Relaxed surfaces of Rh2Ni12O15 (C2/m)

Miller indices refer to the conventional cell with roughly a = 5.1 Å, b = 8.9 Å, c = 12.2 Å, beta = 98.1°. A slab's termination, or an adsorbate's site, needn't be the most stable one. Unless it was free, the lattice is the bulk crystal's, which may come from another functional.

A (10-2) slab with NH3 added as an adsorbate (3 H, 1 N, 48 Ni, 60 O and 8 Rh atoms), relaxed in r2SCAN+U with the first 29 atoms held:
120
Lattice="8.9124 0 0 0 14.8134 0 0 0 20.9345" pbc="T T F"
O 8.908 5.884 5.805
Rh 1.506 4.472 6.006
Rh 7.402 4.472 6.011
Ni 4.453 7.427 6.026
Ni 1.479 1.403 6.115
Ni 7.428 1.403 6.116
Ni 4.454 1.564 6.073
O 2.818 2.82 6.071
O 6.09 2.82 6.073
O 8.91 3.029 6.12
O 2.824 6.084 6.122
O 6.086 6.082 6.133
Ni 1.421 7.474 6.14
Ni 7.493 7.471 6.143
O -0.001 8.93 6.109
O 2.98 8.938 6.097
O 5.932 8.934 6.096
Ni 1.496 10.401 6.135
Ni 4.454 10.393 6.129
Ni 7.416 10.402 6.131
O 0 11.866 6.111
O 2.97 11.868 6.118
O 5.937 11.868 6.116
Ni 1.49 13.323 6.131
Ni 4.454 13.346 6.127
Ni 7.419 13.322 6.131
O 2.982 14.796 6.104
O 5.926 14.795 6.105
O 8.91 14.791 6.1
O 1.598 4.411 7.999
O 7.307 4.412 8.005
O 4.452 7.36 8.021
Ni 2.996 2.959 8.086
Ni 5.908 2.959 8.088
Rh 2.955 5.966 8.141
Rh 5.95 5.966 8.148
Ni 2.969 0.022 8.159
Ni 5.938 0.022 8.159
Ni 8.91 0.016 8.176
O 1.458 1.504 8.185
O 4.453 1.495 8.151
O 7.449 1.503 8.185
Ni 8.909 3.012 8.158
O 1.599 7.518 8.199
O 7.32 7.511 8.212
Ni 5.906 8.949 8.173
Ni 8.911 8.922 8.165
Ni 2.996 8.952 8.189
O 1.476 10.416 8.193
O 4.449 10.412 8.206
O 7.437 10.42 8.183
Ni -0.001 11.877 8.184
Ni 2.968 11.882 8.189
Ni 5.941 11.882 8.186
O 1.483 13.358 8.196
O 4.453 13.362 8.188
O 7.427 13.358 8.195
O 4.454 4.532 8.262
Ni 1.483 1.515 10.25
Ni 4.452 1.528 10.242
Ni 7.421 1.517 10.249
O 2.955 3.005 10.231
O 5.948 3.01 10.232
O 8.904 3.028 10.232
O 0 8.865 10.172
O 2.867 8.988 10.234
O 6.066 9.02 10.238
O 2.968 0.044 10.259
O 5.939 0.047 10.259
O 8.91 0.039 10.268
Ni 1.437 4.47 10.288
Ni 4.446 4.485 10.255
Ni 7.461 4.478 10.288
O 2.839 5.868 10.25
O 6.059 5.887 10.259
Rh 1.495 7.442 10.299
Rh 7.405 7.461 10.304
Ni 1.472 10.425 10.329
Ni 4.464 10.36 10.292
Ni 7.447 10.438 10.323
O 0.01 11.891 10.317
O 2.988 11.889 10.28
O 5.919 11.905 10.272
Ni 1.485 13.371 10.282
Ni 4.454 13.379 10.265
Ni 7.427 13.373 10.28
O 8.898 6.013 10.505
Ni 8.911 0.046 12.315
Ni 2.962 0.073 12.308
Ni 5.946 0.075 12.307
O 1.475 1.53 12.326
O 4.451 1.545 12.319
O 7.428 1.537 12.326
Ni 2.958 2.993 12.289
Ni 5.94 2.997 12.29
Ni 8.903 3.002 12.308
O 4.449 4.493 12.331
Ni 3.012 5.93 12.291
Ni 5.866 5.92 12.283
O 1.639 7.351 12.316
O 7.195 7.417 12.306
Ni 2.986 11.991 12.333
Ni 5.932 11.992 12.325
O 1.494 4.433 12.36
O 7.385 4.462 12.361
O 4.477 10.43 12.375
O 1.661 10.525 12.389
O 7.283 10.527 12.367
Ni 0 11.846 12.36
O 1.468 13.397 12.354
O 4.457 13.433 12.353
O 7.443 13.402 12.35
Ni 0.005 5.984 12.515
Rh 2.94 8.957 12.505
Rh 5.971 8.961 12.528
O 4.383 7.596 12.64
N 0.025 6.222 14.552
H 0.303 7.186 14.707
H 0.704 5.619 15.001
H 8.04 6.074 14.997

A (10-2) slab with NH3 added as an adsorbate (3 H, 1 N, 48 Ni, 60 O and 8 Rh atoms), relaxed in r2SCAN+U with the first 29 atoms held:
120
Lattice="8.9124 0 0 0 14.8134 0 0 0 20.9345" pbc="T T F"
O 8.908 5.884 5.805
Rh 1.506 4.472 6.006
Rh 7.402 4.472 6.011
Ni 4.453 7.427 6.026
Ni 1.479 1.403 6.115
Ni 7.428 1.403 6.116
Ni 4.454 1.564 6.073
O 2.818 2.82 6.071
O 6.09 2.82 6.073
O 8.91 3.029 6.12
O 2.824 6.084 6.122
O 6.086 6.082 6.133
Ni 1.421 7.474 6.14
Ni 7.493 7.471 6.143
O -0.001 8.93 6.109
O 2.98 8.938 6.097
O 5.932 8.934 6.096
Ni 1.496 10.401 6.135
Ni 4.454 10.393 6.129
Ni 7.416 10.402 6.131
O 0 11.866 6.111
O 2.97 11.868 6.118
O 5.937 11.868 6.116
Ni 1.49 13.323 6.131
Ni 4.454 13.346 6.127
Ni 7.419 13.322 6.131
O 2.982 14.796 6.104
O 5.926 14.795 6.105
O 8.91 14.791 6.1
O 1.6 4.41 8
O 7.305 4.41 8.007
O 4.452 7.36 8.019
Ni 2.998 2.957 8.086
Ni 5.908 2.958 8.087
Rh 2.957 5.965 8.14
Rh 5.948 5.966 8.147
Ni 2.969 0.021 8.159
Ni 5.939 0.02 8.16
Ni 8.91 0.014 8.178
O 1.458 1.502 8.184
O 4.453 1.496 8.15
O 7.449 1.502 8.184
Ni 8.909 3.007 8.155
O 1.605 7.521 8.199
O 7.315 7.513 8.207
Ni 8.911 8.926 8.162
Ni 2.997 8.955 8.189
Ni 5.905 8.952 8.173
O 1.475 10.418 8.195
O 4.448 10.413 8.206
O 7.437 10.422 8.185
Ni 2.966 11.882 8.19
Ni 5.942 11.882 8.187
Ni 8.911 11.877 8.195
O 1.481 13.357 8.2
O 4.453 13.361 8.188
O 7.428 13.357 8.199
O 4.454 4.531 8.262
Ni 1.484 1.515 10.249
Ni 4.454 1.53 10.242
Ni 7.421 1.517 10.249
O 2.955 3.006 10.234
O 5.951 3.012 10.236
O 8.905 3.028 10.226
O 2.84 5.866 10.248
O 0.001 8.862 10.166
O 2.864 8.984 10.235
O 6.067 9.012 10.239
O 2.971 0.047 10.256
O 5.937 0.049 10.256
O 8.91 0.041 10.27
Ni 1.443 4.464 10.268
Ni 4.448 4.486 10.257
Ni 7.458 4.473 10.271
O 6.059 5.884 10.257
Rh 1.495 7.439 10.29
Rh 7.406 7.457 10.291
Ni 1.466 10.426 10.338
Ni 4.463 10.352 10.292
Ni 7.449 10.437 10.335
O 2.99 11.886 10.28
O 5.915 11.902 10.272
Ni 1.482 13.368 10.292
Ni 4.454 13.38 10.263
Ni 7.429 13.369 10.289
O 8.9 6.014 10.438
O 0.007 11.893 10.357
Ni 2.966 0.08 12.304
Ni 5.944 0.082 12.305
Ni 8.911 0.052 12.312
O 1.475 1.543 12.325
O 4.453 1.553 12.319
O 7.428 1.55 12.326
Ni 2.957 3 12.292
Ni 5.945 3.006 12.293
Ni 8.905 3.008 12.308
O 1.468 4.459 12.347
O 4.455 4.483 12.329
Ni 3.01 5.922 12.298
Ni 5.87 5.925 12.29
O 1.61 7.32 12.321
O 7.234 7.392 12.307
Ni 2.991 11.987 12.322
Ni 5.925 11.991 12.314
O 7.421 4.497 12.353
Ni 0.008 5.98 12.413
O 4.473 10.398 12.374
O 1.702 10.486 12.38
O 7.24 10.487 12.361
O 1.501 13.427 12.358
O 4.457 13.425 12.354
O 7.413 13.429 12.353
Rh 2.95 8.929 12.505
Rh 5.967 8.93 12.524
Ni 8.909 11.856 12.464
O 4.386 7.545 12.627
N 0.061 11.618 14.497
H 0.496 10.707 14.599
H 8.054 11.583 14.92
H 0.622 12.304 14.986

A (10-2) slab with NH3 added as an adsorbate (3 H, 1 N, 48 Ni, 60 O and 8 Rh atoms, net moment 2 μB), relaxed in r2SCAN+U with the first 29 atoms held:
120
Lattice="8.9124 0 0 0 14.8134 0 0 0 20.9345" pbc="T T F"
O 8.908 5.884 5.805
Rh 1.506 4.472 6.006
Rh 7.402 4.472 6.011
Ni 4.453 7.427 6.026
Ni 1.479 1.403 6.115
Ni 7.428 1.403 6.116
Ni 4.454 1.564 6.073
O 2.818 2.82 6.071
O 6.09 2.82 6.073
O 8.91 3.029 6.12
O 2.824 6.084 6.122
O 6.086 6.082 6.133
Ni 1.421 7.474 6.14
Ni 7.493 7.471 6.143
O -0.001 8.93 6.109
O 2.98 8.938 6.097
O 5.932 8.934 6.096
Ni 1.496 10.401 6.135
Ni 4.454 10.393 6.129
Ni 7.416 10.402 6.131
O 0 11.866 6.111
O 2.97 11.868 6.118
O 5.937 11.868 6.116
Ni 1.49 13.323 6.131
Ni 4.454 13.346 6.127
Ni 7.419 13.322 6.131
O 2.982 14.796 6.104
O 5.926 14.795 6.105
O 8.91 14.791 6.1
O 1.605 4.411 7.998
O 7.307 4.411 8.005
O 4.457 7.366 8.023
Ni 3.001 2.958 8.085
Ni 5.909 2.958 8.087
Rh 2.959 5.966 8.14
Rh 5.95 5.967 8.147
Ni 0 0.016 8.175
Ni 2.97 0.022 8.158
Ni 5.94 0.022 8.158
O 1.461 1.502 8.183
O 4.455 1.494 8.15
O 7.45 1.502 8.183
Ni -0.001 3.008 8.154
O 1.604 7.521 8.196
O 7.297 7.532 8.214
Ni 5.899 8.949 8.191
Ni 8.91 8.922 8.166
Ni 2.996 8.954 8.188
O 1.476 10.418 8.191
O 4.458 10.403 8.213
O 7.421 10.406 8.199
Ni 2.968 11.882 8.188
Ni 5.941 11.883 8.187
Ni 8.91 11.874 8.186
O 1.483 13.357 8.194
O 4.453 13.361 8.187
O 7.428 13.357 8.194
O 4.456 4.53 8.263
Ni 1.488 1.517 10.249
Ni 4.456 1.53 10.243
Ni 7.426 1.517 10.249
O 0 3.024 10.223
O 2.959 3.006 10.233
O 5.953 3.008 10.233
O 2.844 5.867 10.243
O 0.006 8.869 10.168
O 2.867 8.992 10.233
O 0.002 0.042 10.265
O 2.972 0.047 10.257
O 5.941 0.048 10.256
Ni 1.448 4.464 10.269
Ni 4.454 4.487 10.257
Ni 7.465 4.466 10.269
O 6.068 5.874 10.252
Rh 1.501 7.442 10.289
Rh 7.416 7.443 10.3
Ni 1.47 10.426 10.33
Ni 4.455 10.371 10.295
Ni 7.451 10.437 10.337
O 0.011 11.894 10.308
O 2.987 11.894 10.275
O 5.919 11.906 10.265
Ni 1.486 13.375 10.281
Ni 4.456 13.384 10.263
Ni 7.43 13.376 10.279
O 8.911 6.014 10.426
O 6.05 8.999 10.387
Ni 0.004 0.054 12.313
Ni 2.966 0.081 12.307
Ni 5.95 0.083 12.305
O 1.484 1.539 12.324
O 7.432 1.543 12.324
O 4.457 1.553 12.319
Ni 0.001 3.007 12.307
Ni 2.962 3.005 12.291
Ni 5.951 3.004 12.291
O 1.476 4.462 12.345
O 4.458 4.488 12.33
O 7.435 4.467 12.348
Ni 3.019 5.932 12.289
Ni 5.891 5.916 12.286
O 1.62 7.326 12.319
O 7.264 7.325 12.335
Ni 2.991 11.998 12.326
Ni 5.942 12.005 12.313
O 7.448 13.421 12.347
Ni 0.005 5.992 12.41
O 4.48 10.427 12.367
O 1.668 10.533 12.394
O 7.293 10.58 12.373
Ni 0.008 11.845 12.357
O 1.473 13.404 12.352
O 4.456 13.441 12.353
Rh 2.938 8.953 12.495
Rh 5.978 8.955 12.467
O 4.385 7.586 12.587
N 6.048 9.004 14.517
H 7.018 8.983 14.812
H 5.548 8.216 14.916
H 5.62 9.861 14.855

A (10-2) slab (48 Ni, 60 O and 8 Rh atoms, net moment 2 μB), relaxed in r2SCAN+U with the first 29 atoms held:
116
Lattice="8.9124 0 0 0 14.8134 0 0 0 20.9345" pbc="T T F"
O 8.908 5.884 5.805
Rh 1.506 4.472 6.006
Rh 7.402 4.472 6.011
Ni 4.453 7.427 6.026
Ni 1.479 1.403 6.115
Ni 7.428 1.403 6.116
Ni 4.454 1.564 6.073
O 2.818 2.82 6.071
O 6.09 2.82 6.073
O 8.91 3.029 6.12
O 2.824 6.084 6.122
O 6.086 6.082 6.133
Ni 1.421 7.474 6.14
Ni 7.493 7.471 6.143
O -0.001 8.93 6.109
O 2.98 8.938 6.097
O 5.932 8.934 6.096
Ni 1.496 10.401 6.135
Ni 4.454 10.393 6.129
Ni 7.416 10.402 6.131
O 0 11.866 6.111
O 2.97 11.868 6.118
O 5.937 11.868 6.116
Ni 1.49 13.323 6.131
Ni 4.454 13.346 6.127
Ni 7.419 13.322 6.131
O 2.982 14.796 6.104
O 5.926 14.795 6.105
O 8.91 14.791 6.1
O 1.607 4.416 7.998
O 7.306 4.411 8.004
O 4.464 7.372 8.025
O 4.454 1.495 8.149
Ni 3 2.959 8.087
Ni 5.909 2.958 8.089
Rh 2.959 5.968 8.141
Rh 5.951 5.965 8.149
Ni 2.97 0.023 8.16
Ni 5.939 0.022 8.16
Ni 8.911 0.016 8.176
O 1.46 1.504 8.182
O 7.45 1.502 8.183
Ni 8.911 3.008 8.155
O 1.6 7.522 8.194
O 7.292 7.538 8.213
Ni 5.899 8.946 8.154
Ni 8.91 8.922 8.17
Ni 2.992 8.953 8.189
O 1.474 10.419 8.189
O 4.467 10.393 8.215
O 7.411 10.396 8.206
Ni 2.967 11.884 8.187
Ni 5.941 11.885 8.19
Ni 8.909 11.875 8.188
O 1.483 13.356 8.192
O 4.454 13.358 8.186
O 7.428 13.354 8.194
O 4.456 4.534 8.266
Ni 4.455 1.531 10.244
O 2.958 3.009 10.232
O 5.952 3.01 10.233
O 8.911 3.028 10.221
O 2.84 5.873 10.241
O 0 8.874 10.172
O 2.87 8.994 10.229
O 0.001 0.042 10.264
O 2.971 0.047 10.256
O 5.941 0.048 10.255
Ni 1.487 1.518 10.25
Ni 7.425 1.518 10.25
Ni 1.446 4.467 10.27
Ni 4.453 4.488 10.261
Ni 7.462 4.467 10.275
O 6.066 5.879 10.256
Rh 1.499 7.445 10.292
Rh 7.411 7.447 10.307
Ni 1.472 10.428 10.333
Ni 4.447 10.38 10.293
Ni 7.458 10.446 10.35
O 0.011 11.894 10.307
O 2.989 11.897 10.269
O 5.921 11.898 10.268
Ni 1.485 13.376 10.283
Ni 4.457 13.384 10.266
Ni 7.43 13.376 10.284
O 8.9 6.027 10.425
O 6.061 8.987 10.475
Ni 0.002 0.052 12.317
Ni 2.965 0.081 12.309
Ni 5.949 0.081 12.309
O 1.483 1.541 12.321
O 7.43 1.542 12.32
O 4.455 1.554 12.315
Ni -0.001 3.008 12.311
Ni 2.96 3.006 12.294
Ni 5.949 3.002 12.295
O 1.474 4.466 12.339
O 4.455 4.492 12.327
O 7.434 4.465 12.346
Ni 3.017 5.933 12.294
Ni 5.894 5.913 12.305
O 1.623 7.327 12.317
O 7.268 7.317 12.34
O 4.482 10.42 12.344
Ni 2.989 12 12.328
Ni 5.94 12 12.331
O 1.473 13.405 12.348
O 4.454 13.439 12.347
O 7.446 13.421 12.344
Ni 0.003 6 12.42
O 1.667 10.535 12.384
O 7.289 10.576 12.376
Ni 0.006 11.837 12.369
Rh 2.94 8.956 12.503
Rh 5.97 8.956 12.451
O 4.398 7.608 12.58
